Relaxed structures: I41/amd Sn(110) on Fm-3m BaF2(111)

5 cells of Sn(110) on 4 of BaF2(111), with [1-1-1] along [10-1]; the film is strained by +4.6% and −4.6% in the plane and +0.2% along its normal. The learned potential PET-MAD placed the film on the substrate, for up to three pairs of terminations. DFT then relaxed up to 6 Å on each side of the interface, with the rest of the substrate held and the rest of the film rigid, and the same atoms of each slab alone.

The interface (Ba24F48Sn30), relaxed in r2SCAN+rVV10:
102
Lattice="4.3524 0 0 0 15.0771 0 0 0 46.08" pbc="T T F"
F 2.177 3.768 6.757
F 0.001 7.537 6.757
F 2.177 11.306 6.757
F 0.001 15.075 6.757
Ba 2.173 1.251 7.582
Ba 4.349 5.02 7.582
Ba 2.173 8.79 7.582
Ba 4.349 12.559 7.582
F 4.352 2.509 8.49
F 2.175 6.278 8.49
F 4.352 10.048 8.49
F 2.175 13.817 8.49
F 2.177 1.258 10.226
F 0.001 5.028 10.226
F 2.177 8.797 10.226
F 0.001 12.566 10.226
Ba 4.348 2.512 11.136
Ba 2.172 6.282 11.136
Ba 4.348 10.051 11.136
Ba 2.172 13.82 11.136
F 0 0 12.037
F 2.176 3.769 12.037
F 0 7.539 12.037
F 2.176 11.308 12.037
F 0 2.513 13.814
F 2.176 6.282 13.814
F 0 10.051 13.814
F 2.176 13.821 13.814
Ba 0 0 14.702
Ba 2.176 3.769 14.702
Ba 0 7.539 14.702
Ba 2.176 11.308 14.702
F 2.176 1.256 15.591
F 0 5.026 15.591
F 2.176 8.795 15.591
F 0 12.564 15.591
F 0 0 17.367
F 2.176 3.769 17.367
F 0 7.539 17.367
F 2.176 11.308 17.367
Ba 2.176 1.256 18.256
Ba 0 5.026 18.256
Ba 2.176 8.795 18.256
Ba 0 12.564 18.256
F 0 2.513 19.144
F 2.176 6.282 19.144
F 0 10.051 19.144
F 2.176 13.821 19.144
F 2.176 1.256 20.921
F 0 5.026 20.921
F 2.176 8.795 20.921
F 0 12.564 20.921
Ba 4.349 2.517 21.808
Ba 2.177 6.285 21.818
Ba 0.002 10.048 21.823
Ba 2.175 13.814 21.82
F 2.172 3.772 22.695
F 0.002 7.558 22.731
F 2.18 11.299 22.75
F 4.35 15.058 22.723
F 4.337 2.498 24.429
F 2.178 6.29 24.437
F 0.01 10.124 24.491
F 2.171 13.753 24.492
Ba 2.16 3.781 25.341
Ba 4.343 0.031 25.35
Ba 0.009 7.516 25.385
Ba 2.184 11.269 25.395
F 2.153 1.242 26.052
F 4.338 5.016 26.095
F 2.203 8.797 26.078
F 0.004 12.573 26.456
Sn 4.33 12.488 28.916
Sn 1.691 6.421 28.962
Sn 0.688 9.464 28.989
Sn 3.449 0.43 29.075
Sn 2.616 3.43 29.083
Sn 0.3 4.477 30.936
Sn 3.694 7.449 30.915
Sn 2.728 10.46 30.927
Sn 1.14 1.449 30.968
Sn 2.022 13.514 30.97
Sn 1.407 7.891 33.139
Sn 3.156 1.855 33.198
Sn 2.297 4.853 33.184
Sn 0.504 10.881 33.179
Sn 4.071 13.869 33.178
Sn 0.952 1.939 35.285
Sn 0.082 4.955 35.285
Sn 3.563 7.97 35.285
Sn 2.693 10.985 35.285
Sn 1.823 14.001 35.285
Sn 3.574 0.417 37.35
Sn 2.704 3.433 37.35
Sn 1.833 6.448 37.35
Sn 0.963 9.464 37.35
Sn 0.092 12.479 37.35
Sn 1.398 0.44 39.369
Sn 0.528 3.455 39.369
Sn 4.01 6.471 39.369
Sn 3.139 9.486 39.369
Sn 2.268 12.502 39.369

The strained slab of I41/amd Sn(110) alone (Sn30), relaxed in r2SCAN+rVV10:
30
Lattice="4.3524 0 0 0 15.0771 0 0 0 24" pbc="T T F"
Sn 3.63 1.268 6.8
Sn 2.76 4.284 6.801
Sn 1.889 7.299 6.8
Sn 1.018 10.314 6.801
Sn 0.148 13.33 6.8
Sn 1.596 0.231 8.727
Sn 0.726 3.247 8.728
Sn 4.208 6.262 8.728
Sn 3.337 9.278 8.727
Sn 2.467 12.293 8.728
Sn 3.067 2.772 10.973
Sn 2.196 5.788 10.973
Sn 1.326 8.803 10.973
Sn 0.455 11.819 10.973
Sn 3.937 14.834 10.973
Sn 0.919 2.392 13.056
Sn 0.049 5.407 13.056
Sn 3.531 8.423 13.056
Sn 2.66 11.438 13.056
Sn 1.79 14.454 13.056
Sn 3.541 0.87 15.121
Sn 2.671 3.886 15.121
Sn 1.8 6.901 15.121
Sn 0.93 9.917 15.121
Sn 0.059 12.932 15.121
Sn 1.365 0.893 17.14
Sn 0.495 3.908 17.14
Sn 3.977 6.924 17.14
Sn 3.106 9.939 17.14
Sn 2.236 12.955 17.14
